Relaxed structures: P4/mmm BaNb7O9(001) on F-43m ZnS(110)

6 cells of BaNb7O9(001) on 5 of ZnS(110), with [120] along [1-11]; the film is strained by +1.3% and −4.5% in the plane and +1.2% along its normal. The learned potential PET-MAD placed the film on the substrate, for up to three pairs of terminations. DFT then relaxed up to 6 Å on each side of the interface, with the rest of the substrate held and the rest of the film rigid, and the same atoms of each slab alone.

The interface (6 Ba, 42 Nb, 54 O, 50 S and 50 Zn atoms), relaxed in r2SCAN+rVV10:
202
Lattice="-7.595 5.3705 0 -3.7975 -10.7409 0 0 0 44.8" pbc="T T F"
S -7.597 -6.62 6.971
S -3.799 -6.62 6.971
S -7.597 -1.25 6.971
S -3.799 -1.25 6.971
S -7.597 4.121 6.971
Zn -5.699 -7.673 7.537
Zn -9.497 -2.303 7.537
Zn -5.699 -2.303 7.537
Zn -1.902 -2.303 7.537
Zn -5.699 3.068 7.537
Zn -7.593 -5.374 8.912
Zn -3.796 -5.375 8.912
Zn -7.593 -0.004 8.912
Zn -3.796 -0.004 8.912
Zn -7.593 5.366 8.912
S -5.695 -9.398 9.013
S -9.493 -4.027 9.013
S -5.695 -4.027 9.013
S -1.898 -4.027 9.013
S -5.695 1.343 9.013
Zn -5.695 -8.045 10.919
S -7.594 -6.694 10.87
S -3.796 -6.694 10.87
Zn -9.493 -2.675 10.919
Zn -5.695 -2.675 10.919
Zn -1.898 -2.675 10.919
S -7.594 -1.324 10.87
S -3.796 -1.323 10.87
Zn -5.695 2.696 10.919
S -7.594 4.047 10.87
Zn -7.595 -5.37 12.79
Zn -3.797 -5.37 12.79
S -9.494 -4.028 12.79
S -5.696 -4.028 12.79
S -1.899 -4.028 12.79
Zn -7.595 0 12.79
Zn -3.797 0 12.79
Zn 0 0 12.79
S -5.696 1.343 12.79
S -1.899 1.343 12.79
Zn -5.696 -8.056 14.689
S -7.595 -6.713 14.689
S -3.797 -6.713 14.689
Zn -9.494 -2.685 14.689
Zn -5.696 -2.685 14.689
Zn -1.899 -2.685 14.689
S -7.595 -1.343 14.689
S -3.797 -1.343 14.689
Zn -5.696 2.685 14.689
S -7.595 4.028 14.689
Zn -7.595 -5.37 16.588
Zn -3.797 -5.37 16.588
S -9.494 -4.028 16.588
S -5.696 -4.028 16.588
S -1.899 -4.028 16.588
Zn -7.595 0 16.588
Zn -3.797 0 16.588
Zn 0 0 16.588
S -5.696 1.343 16.588
S -1.899 1.343 16.588
Zn -5.696 -8.056 18.486
S -7.595 -6.713 18.486
S -3.797 -6.713 18.486
Zn -9.494 -2.685 18.486
Zn -5.696 -2.685 18.486
Zn -1.899 -2.685 18.486
S -7.595 -1.343 18.486
S -3.797 -1.343 18.486
Zn -5.696 2.685 18.486
S -7.595 4.028 18.486
Zn -7.596 -5.343 20.332
S -5.719 -9.376 20.397
Zn -3.807 -5.342 20.352
S -9.511 -4.009 20.413
S -5.712 -3.992 20.426
S -1.908 -3.998 20.43
Zn -7.61 0.02 20.357
Zn -3.814 -0.008 20.397
Zn -0.039 0.015 20.353
S -5.715 1.358 20.385
S -7.607 -6.762 22.191
S -3.84 -6.736 22.244
Zn -9.501 -2.657 22.341
S -7.621 -1.312 22.295
S -3.831 -1.267 22.303
Zn -5.737 2.681 22.316
S -7.646 4.053 22.269
Zn -5.743 -8.153 22.401
Zn -5.672 -2.608 22.361
Zn -2.006 -2.629 22.371
Zn -7.621 -5.056 23.614
Zn -3.84 -10.28 23.676
Zn -3.893 -5.043 23.725
Zn -7.628 0.45 23.741
S -9.458 -3.961 24.311
S -5.776 -3.96 24.315
S -5.772 1.526 24.253
S -5.704 -9.304 24.362
S -2.016 -3.986 24.36
Zn -3.919 -0.4 24.684
Ba -3.656 -2.475 27.235
Ba -5.548 -7.824 27.282
Ba -7.502 -4.171 27.296
Ba -9.365 -0.618 27.337
Ba -5.551 1.128 27.307
Ba -7.488 4.735 27.31
O -8.4 -6.847 27.401
O -4.549 -5.153 27.401
O -10.347 -3.295 27.445
O -6.656 -1.519 27.422
O -8.393 2.08 27.443
O -2.577 0.299 27.475
O -4.612 -9.588 29.409
Nb -8.411 -6.89 29.401
O -3.675 -6.9 29.403
O -6.516 -5.995 29.372
O -9.377 -5.108 29.388
Nb -4.615 -5.109 29.407
O -2.706 -4.231 29.387
Nb -10.327 -3.318 29.435
O -5.579 -3.323 29.367
O -8.431 -2.426 29.395
Nb -6.532 -1.53 29.416
O -1.777 -1.533 29.402
O -4.619 -0.642 29.369
O -7.477 0.263 29.399
Nb -2.716 0.257 29.423
Nb -8.411 2.059 29.425
O -3.677 2.05 29.384
O -6.519 2.962 29.383
Nb -4.626 -9.583 31.505
Nb -3.677 -6.893 31.512
Nb -6.525 -6.003 31.482
Nb -9.364 -5.115 31.508
Nb -2.731 -4.215 31.49
Nb -5.571 -3.319 31.499
Nb -8.419 -2.421 31.497
Nb -1.772 -1.53 31.516
Nb -4.632 -0.636 31.494
Nb -7.466 0.257 31.51
Nb -3.675 2.058 31.506
Nb -6.52 2.949 31.491
O -5.574 -7.79 31.56
O -7.47 -4.212 31.56
O -3.675 -2.422 31.559
O -9.37 -0.631 31.566
O -5.571 1.159 31.556
O -7.469 4.739 31.567
O -4.625 -9.582 33.635
Nb -8.42 -6.898 33.604
O -3.678 -6.898 33.644
O -6.523 -6.002 33.635
O -9.374 -5.108 33.644
Nb -4.623 -5.107 33.604
O -2.726 -4.212 33.635
Nb -10.319 -3.317 33.604
O -5.576 -3.317 33.644
O -8.422 -2.422 33.635
Nb -6.522 -1.527 33.604
O -1.779 -1.527 33.644
O -4.625 -0.632 33.635
O -7.475 0.263 33.644
Nb -2.724 0.263 33.604
Nb -8.421 2.053 33.604
O -3.678 2.053 33.644
O -6.524 2.949 33.635
O -5.571 -7.791 35.656
O -7.47 -4.211 35.656
O -3.673 -2.421 35.656
O -9.369 -0.631 35.656
O -5.571 1.159 35.656
O -7.47 4.74 35.656
Nb -3.668 -6.903 35.834
Nb -9.364 -5.113 35.834
Nb -5.567 -3.323 35.834
Nb -1.769 -1.533 35.834
Nb -7.466 0.257 35.834
Nb -3.668 2.048 35.834
Nb -4.626 -9.583 35.851
Nb -6.524 -6.002 35.851
Nb -2.727 -4.212 35.851
Nb -8.423 -2.422 35.851
Nb -4.626 -0.632 35.851
Nb -6.524 2.948 35.851
Nb -8.417 -6.891 37.759
Nb -4.62 -5.101 37.759
Nb -10.316 -3.311 37.759
Nb -6.519 -1.521 37.759
Nb -2.721 0.27 37.759
Nb -8.417 2.06 37.759
O -4.625 -9.579 37.876
O -3.675 -6.896 37.902
O -6.524 -5.999 37.876
O -9.371 -5.106 37.902
O -2.727 -4.209 37.876
O -5.573 -3.316 37.902
O -8.423 -2.419 37.876
O -1.776 -1.526 37.902
O -4.625 -0.628 37.876
O -7.472 0.265 37.902
O -3.675 2.055 37.902
O -6.524 2.952 37.876

The strained slab of P4/mmm BaNb7O9(001) alone (6 Ba, 42 Nb and 54 O atoms), relaxed in r2SCAN+rVV10:
102
Lattice="-7.595 5.3705 0 -3.7975 -10.7409 0 0 0 24" pbc="T T F"
O -8.505 -6.913 6.733
O -4.707 -5.123 6.733
O -10.404 -3.333 6.733
O -6.606 -1.542 6.733
O -2.809 0.248 6.733
O -8.505 2.038 6.733
Ba -5.654 -7.807 6.844
Ba -7.553 -4.227 6.844
Ba -3.756 -2.437 6.844
Ba -9.452 -0.647 6.844
Ba -5.654 1.143 6.844
Ba -7.553 4.724 6.844
O -4.707 -9.597 8.734
O -3.756 -6.912 8.742
O -6.605 -6.017 8.734
O -9.453 -5.122 8.742
O -2.808 -4.226 8.734
O -5.655 -3.332 8.742
O -8.504 -2.436 8.734
O -1.857 -1.542 8.742
O -4.707 -0.646 8.734
O -7.554 0.249 8.742
O -3.756 2.039 8.742
O -6.605 2.934 8.734
Nb -8.504 -6.913 8.806
Nb -4.706 -5.122 8.806
Nb -10.402 -3.332 8.806
Nb -6.605 -1.542 8.806
Nb -2.807 0.248 8.806
Nb -8.504 2.038 8.806
Nb -4.707 -9.598 10.851
O -5.656 -7.808 10.919
Nb -3.757 -6.914 10.866
Nb -6.605 -6.018 10.851
Nb -9.453 -5.124 10.866
O -7.555 -4.228 10.919
Nb -2.808 -4.228 10.851
Nb -5.656 -3.333 10.866
Nb -8.504 -2.438 10.851
O -3.758 -2.438 10.919
Nb -1.858 -1.543 10.866
O -9.454 -0.648 10.919
Nb -4.707 -0.648 10.851
Nb -7.555 0.247 10.866
O -5.656 1.143 10.919
Nb -3.757 2.037 10.866
Nb -6.605 2.933 10.851
O -7.555 4.723 10.919
O -4.707 -9.597 12.986
Nb -8.502 -6.912 12.955
O -3.76 -6.912 12.994
O -6.606 -6.017 12.986
O -9.456 -5.122 12.994
Nb -4.705 -5.122 12.955
O -2.808 -4.227 12.986
Nb -10.401 -3.332 12.955
O -5.658 -3.332 12.994
O -8.504 -2.437 12.986
Nb -6.604 -1.542 12.955
O -1.861 -1.542 12.994
O -4.707 -0.646 12.986
O -7.557 0.248 12.994
Nb -2.806 0.248 12.955
Nb -8.502 2.039 12.955
O -3.76 2.038 12.994
O -6.605 2.934 12.986
O -5.653 -7.806 15.007
O -7.552 -4.226 15.007
O -3.755 -2.436 15.007
O -9.451 -0.645 15.007
O -5.653 1.145 15.007
O -7.552 4.725 15.007
Nb -4.708 -9.597 15.202
Nb -3.75 -6.918 15.184
Nb -6.606 -6.017 15.202
Nb -9.446 -5.128 15.184
Nb -2.809 -4.227 15.202
Nb -5.649 -3.337 15.184
Nb -8.505 -2.437 15.202
Nb -1.851 -1.547 15.184
Nb -4.708 -0.646 15.202
Nb -7.548 0.243 15.184
Nb -3.75 2.033 15.184
Nb -6.606 2.934 15.202
Nb -8.499 -6.906 17.11
Nb -4.702 -5.115 17.11
Nb -10.398 -3.325 17.11
Nb -6.601 -1.535 17.11
Nb -2.803 0.255 17.11
Nb -8.499 2.045 17.11
O -4.707 -9.594 17.227
O -6.606 -6.013 17.227
O -2.809 -4.223 17.227
O -8.505 -2.433 17.227
O -4.707 -0.643 17.227
O -6.606 2.937 17.227
O -3.757 -6.911 17.252
O -9.453 -5.12 17.252
O -5.655 -3.33 17.252
O -1.858 -1.54 17.252
O -7.554 0.25 17.252
O -3.757 2.04 17.252

The interface (6 Ba, 42 Nb, 54 O, 50 S and 50 Zn atoms), relaxed in r2SCAN+rVV10:
202
Lattice="-7.595 5.3705 0 -3.7975 -10.7409 0 0 0 44.8" pbc="T T F"
S -7.597 -6.62 7.186
S -3.799 -6.62 7.186
S -7.597 -1.25 7.186
S -3.799 -1.25 7.186
S -7.597 4.121 7.186
Zn -5.699 -7.673 7.751
Zn -9.497 -2.303 7.751
Zn -5.699 -2.303 7.751
Zn -1.902 -2.303 7.751
Zn -5.699 3.068 7.751
Zn -7.593 -5.374 9.127
Zn -3.796 -5.375 9.127
Zn -7.593 -0.004 9.127
Zn -3.796 -0.004 9.127
Zn -7.593 5.366 9.127
S -5.695 -9.398 9.228
S -9.493 -4.027 9.228
S -5.695 -4.027 9.228
S -1.898 -4.027 9.228
S -5.695 1.343 9.228
Zn -5.695 -8.045 11.134
S -7.594 -6.694 11.085
S -3.796 -6.694 11.085
Zn -9.493 -2.675 11.134
Zn -5.695 -2.675 11.134
Zn -1.898 -2.675 11.134
S -7.594 -1.324 11.085
S -3.796 -1.323 11.085
Zn -5.695 2.696 11.134
S -7.594 4.047 11.085
Zn -7.595 -5.37 13.005
Zn -3.797 -5.37 13.005
S -9.494 -4.028 13.005
S -5.696 -4.028 13.005
S -1.899 -4.028 13.005
Zn -7.595 0 13.005
Zn -3.797 0 13.005
Zn 0 0 13.005
S -5.696 1.343 13.005
S -1.899 1.343 13.005
Zn -5.696 -8.056 14.904
S -7.595 -6.713 14.904
S -3.797 -6.713 14.904
Zn -9.494 -2.685 14.904
Zn -5.696 -2.685 14.904
Zn -1.899 -2.685 14.904
S -7.595 -1.343 14.904
S -3.797 -1.343 14.904
Zn -5.696 2.685 14.904
S -7.595 4.028 14.904
Zn -7.595 -5.37 16.802
Zn -3.797 -5.37 16.802
S -9.494 -4.028 16.802
S -5.696 -4.028 16.802
S -1.899 -4.028 16.802
Zn -7.595 0 16.802
Zn -3.797 0 16.802
Zn 0 0 16.802
S -5.696 1.343 16.802
S -1.899 1.343 16.802
Zn -5.696 -8.056 18.701
S -7.595 -6.713 18.701
S -3.797 -6.713 18.701
Zn -9.494 -2.685 18.701
Zn -5.696 -2.685 18.701
Zn -1.899 -2.685 18.701
S -7.595 -1.343 18.701
S -3.797 -1.343 18.701
Zn -5.696 2.685 18.701
S -7.595 4.028 18.701
Zn -3.789 -5.383 20.584
Zn -7.625 -5.345 20.567
S -9.523 -4.022 20.608
S -5.692 -4.028 20.608
S -1.917 -4.01 20.614
Zn -7.617 0.011 20.575
Zn -3.827 0.033 20.574
Zn -0.024 -0.004 20.602
S -5.73 1.379 20.649
S -1.918 1.357 20.596
S -7.654 -1.439 22.431
Zn -5.747 -8.038 22.496
S -3.788 -6.782 22.474
S -7.641 -6.703 22.458
Zn -1.901 -2.665 22.549
Zn -5.672 -2.649 22.502
S -3.801 -1.291 22.501
S -7.676 4.109 22.529
Zn -9.525 -2.836 22.639
Zn -5.817 2.772 22.586
Zn -3.782 -5.07 23.933
Zn -7.754 0.235 23.91
Zn -7.508 -5.076 24.035
Zn -3.853 0.391 24.042
S -5.869 -9.081 24.508
S -9.518 -4.196 24.518
S -5.614 -3.886 24.451
S -1.942 -3.938 24.483
S -5.872 1.325 24.463
Zn -0.265 -0.053 24.62
O -7.523 -6.342 27.025
Nb -6.503 -8.146 27.094
O -4.63 -7.244 27.083
Nb -2.732 -6.316 27.146
O -10.402 -5.453 27.141
Nb -8.556 -4.552 27.112
O -3.761 -4.571 27.078
O -6.642 -3.65 27.142
Nb -4.75 -2.805 27.107
O -9.421 -2.736 27.145
O -2.806 -1.869 27.084
O -5.625 -0.977 27.051
Nb -0.909 -1.02 27.099
O -8.439 -0.087 27.08
Nb -6.503 0.865 27.109
O -4.607 1.695 27.124
O -7.508 2.611 27.077
O -1.815 0.785 27.166
Nb -4.684 -7.239 29.105
Nb -7.521 -6.349 29.103
Nb -10.366 -5.445 29.149
Nb -3.736 -4.542 29.129
Nb -6.581 -3.655 29.136
Nb -2.812 -1.88 29.115
Nb -5.618 -0.982 29.119
Nb -8.47 -0.072 29.095
Nb -4.671 1.712 29.127
Nb -9.426 -2.767 29.174
Nb -1.827 0.824 29.187
Nb -7.505 2.592 29.154
O -3.728 -9.025 29.296
O -5.63 -5.45 29.267
O -1.827 -3.654 29.267
O -7.524 -1.859 29.285
O -3.728 -0.082 29.284
O -5.617 3.504 29.277
Nb -6.569 -8.128 31.306
O -4.675 -7.234 31.308
O -7.527 -6.346 31.293
Nb -2.773 -6.338 31.317
O -10.38 -5.457 31.321
Nb -8.479 -4.561 31.305
O -3.732 -4.554 31.302
O -6.579 -3.662 31.319
O -9.425 -2.765 31.323
Nb -4.678 -2.762 31.292
O -2.785 -1.874 31.311
O -5.633 -0.975 31.298
Nb -0.892 -0.985 31.312
O -8.472 -0.076 31.306
Nb -6.575 0.817 31.308
O -1.833 0.813 31.329
O -4.675 1.711 31.316
O -7.529 2.602 31.31
O -3.734 -9.029 33.357
Nb -4.684 -7.24 33.448
Nb -7.528 -6.348 33.445
Nb -10.38 -5.45 33.448
O -5.633 -5.449 33.357
Nb -3.73 -4.558 33.445
Nb -6.582 -3.659 33.448
O -1.835 -3.659 33.357
Nb -9.426 -2.767 33.445
O -7.532 -1.869 33.357
Nb -2.785 -1.869 33.448
Nb -5.629 -0.977 33.445
Nb -8.481 -0.079 33.448
O -3.734 -0.078 33.357
Nb -1.832 0.813 33.445
Nb -4.684 1.711 33.448
Nb -7.528 2.603 33.445
O -5.633 3.502 33.357
Nb -6.579 -8.13 35.462
Nb -2.782 -6.34 35.462
Nb -8.478 -4.55 35.462
Nb -4.681 -2.76 35.462
Nb -0.883 -0.97 35.462
Nb -6.579 0.821 35.462
O -4.684 -7.235 35.559
O -7.531 -6.342 35.564
O -10.38 -5.445 35.559
O -3.733 -4.552 35.564
O -6.583 -3.655 35.559
O -9.43 -2.761 35.564
O -2.785 -1.865 35.559
O -5.632 -0.971 35.564
O -8.481 -0.075 35.559
O -1.835 0.819 35.564
O -4.684 1.715 35.559
O -7.531 2.609 35.564
Ba -3.728 -9.025 37.456
O -6.587 -8.132 37.537
O -2.79 -6.342 37.537
Ba -5.627 -5.445 37.456
O -8.486 -4.552 37.537
Ba -1.83 -3.655 37.456
O -4.688 -2.762 37.537
Ba -7.526 -1.864 37.456
O -0.891 -0.972 37.537
Ba -3.728 -0.074 37.456
O -6.587 0.819 37.537
Ba -5.627 3.506 37.456

The strained slab of P4/mmm BaNb7O9(001) alone (6 Ba, 42 Nb and 54 O atoms), relaxed in r2SCAN+rVV10:
102
Lattice="-7.595 5.3705 0 -3.7975 -10.7409 0 0 0 24" pbc="T T F"
O -4.762 -7.258 6.805
O -7.61 -6.362 6.798
O -10.458 -5.467 6.805
O -3.812 -4.571 6.797
O -6.661 -3.677 6.805
O -9.508 -2.781 6.798
O -2.863 -1.887 6.805
O -5.711 -0.991 6.798
O -8.559 -0.097 6.805
O -1.913 0.799 6.797
O -4.762 1.693 6.805
O -7.61 2.589 6.798
Nb -6.66 -8.152 6.899
Nb -2.863 -6.362 6.899
Nb -8.559 -4.572 6.899
Nb -4.762 -2.781 6.899
Nb -0.965 -0.991 6.899
Nb -6.661 0.799 6.899
Nb -4.762 -7.257 8.831
Nb -10.458 -5.466 8.831
Nb -6.661 -3.676 8.831
Nb -2.863 -1.886 8.831
Nb -8.559 -0.096 8.831
Nb -4.762 1.694 8.831
Nb -7.61 -6.362 8.86
Nb -3.812 -4.572 8.86
Nb -9.509 -2.782 8.86
Nb -5.711 -0.992 8.86
Nb -1.914 0.798 8.86
Nb -7.61 2.588 8.86
O -3.813 -9.047 8.996
O -5.711 -5.467 8.997
O -1.914 -3.676 8.996
O -7.61 -1.886 8.996
O -3.813 -0.096 8.997
O -5.711 3.484 8.996
Nb -6.661 -8.152 11.03
O -4.762 -7.256 11.021
O -7.61 -6.361 11.02
Nb -2.863 -6.361 11.03
O -10.458 -5.466 11.021
Nb -8.56 -4.571 11.029
O -3.813 -4.571 11.02
O -6.661 -3.676 11.021
O -9.509 -2.781 11.02
Nb -4.762 -2.781 11.03
O -2.863 -1.886 11.021
O -5.712 -0.991 11.02
Nb -0.965 -0.991 11.03
O -8.559 -0.096 11.021
Nb -6.661 0.799 11.029
O -1.914 0.799 11.02
O -4.762 1.694 11.021
O -7.61 2.59 11.02
O -3.814 -9.044 13.069
O -5.713 -5.464 13.069
O -1.915 -3.674 13.069
O -7.612 -1.884 13.069
O -3.814 -0.093 13.069
O -5.713 3.487 13.069
Nb -4.763 -7.255 13.16
Nb -7.607 -6.363 13.157
Nb -10.46 -5.465 13.16
Nb -3.81 -4.573 13.157
Nb -6.662 -3.675 13.16
Nb -9.506 -2.783 13.157
Nb -2.865 -1.884 13.16
Nb -5.709 -0.993 13.157
Nb -8.561 -0.094 13.16
Nb -1.911 0.798 13.157
Nb -4.763 1.696 13.16
Nb -7.607 2.588 13.157
Nb -6.659 -8.145 15.174
Nb -2.861 -6.355 15.174
Nb -8.558 -4.565 15.174
Nb -4.76 -2.775 15.174
Nb -0.963 -0.985 15.174
Nb -6.659 0.806 15.174
O -4.764 -7.25 15.271
O -7.611 -6.357 15.276
O -10.46 -5.46 15.271
O -3.813 -4.567 15.276
O -6.662 -3.67 15.271
O -9.51 -2.777 15.276
O -2.865 -1.88 15.271
O -5.712 -0.987 15.276
O -8.561 -0.09 15.271
O -1.915 0.804 15.276
O -4.764 1.7 15.271
O -7.611 2.594 15.276
Ba -3.808 -9.04 17.168
O -6.667 -8.147 17.249
O -2.869 -6.357 17.249
Ba -5.707 -5.46 17.168
O -8.566 -4.567 17.249
Ba -1.909 -3.67 17.168
O -4.768 -2.777 17.249
Ba -7.606 -1.88 17.168
O -0.971 -0.987 17.249
Ba -3.808 -0.089 17.168
O -6.667 0.804 17.249
Ba -5.707 3.491 17.168
